Relaxed surfaces of WN4Si2 (P63/mmc)

Miller indices refer to the conventional cell with roughly a = 2.9 Å, c = 19.9 Å. A slab's termination, or an adsorbate's site, needn't be the most stable one. Unless it was free, the lattice is the bulk crystal's, which may come from another functional.

A (0001) slab (8 N, 4 Si and 2 W atoms), relaxed in r2SCAN+rVV10:
14
Lattice="2.8924 0 0 -1.4462 2.5049 0 0 0 31.7648" pbc="T T F"
N 0 1.67 7.37
Si 0 0 7.863
N 0 0 9.596
W 1.446 0.835 10.847
N 0 0 12.097
Si 0 0 13.831
N 0 1.67 14.324
N 1.446 0.835 17.441
Si 0 0 17.934
N 0 0 19.668
W 0 1.67 20.918
N 0 0 22.168
Si 0 0 23.902
N 1.446 0.835 24.395
